Relaxed surfaces of Ir2Cd3 (P4132)

Miller indices refer to the conventional cell with roughly a = 7.0 Å. A slab's termination, or an adsorbate's site, needn't be the most stable one. Unless it was free, the lattice is the bulk crystal's, which may come from another functional.

A (100) slab (24 Cd and 16 Ir atoms), relaxed in r2SCAN with the first 17 atoms held:
40
Lattice="7.0557 0 0 0 7.0557 0 0 0 28.3921" pbc="T T F"
Ir 5.728 2.2 11.609
Cd 3.191 0.882 11.708
Cd 3.865 4.41 12.382
Ir 1.328 5.728 12.482
Cd 5.629 6.719 12.927
Ir 6.619 3.964 13.373
Cd 0.882 1.427 13.472
Cd 4.41 2.101 14.146
Ir 3.091 6.619 14.246
Cd 2.101 3.865 14.691
Ir 4.855 4.855 15.137
Cd 0.337 6.174 15.236
Cd 6.719 2.646 15.91
Ir 2.2 1.328 16.01
Cd 4.955 0.337 16.455
Ir 3.964 3.091 16.901
Cd 2.646 5.629 17
Cd 2.55 3.581 7.403
Cd 0.242 5.864 7.649
Ir 2.947 6.462 7.626
Ir 4.762 4.93 8.389
Cd 6.798 2.873 8.634
Ir 2.197 1.285 8.997
Cd 5.155 0.495 9.052
Ir 4.034 2.936 9.79
Cd 2.519 5.549 10.039
Cd 6.297 5.067 10.618
Ir 0.491 0.6 10.717
Cd 1.428 3.201 11.201
Ir 0.447 0.514 17.72
Cd 5.97 5.115 17.768
Cd 1.605 3.127 18.308
Ir 5.706 2.2 18.504
Cd 3.376 0.628 19.117
Ir 1.206 5.695 19.445
Cd 3.776 4.524 19.914
Ir 6.612 3.86 20.086
Cd 0.82 1.259 20.475
Cd 5.121 1.801 21.316
Cd 6.212 6.13 21.487
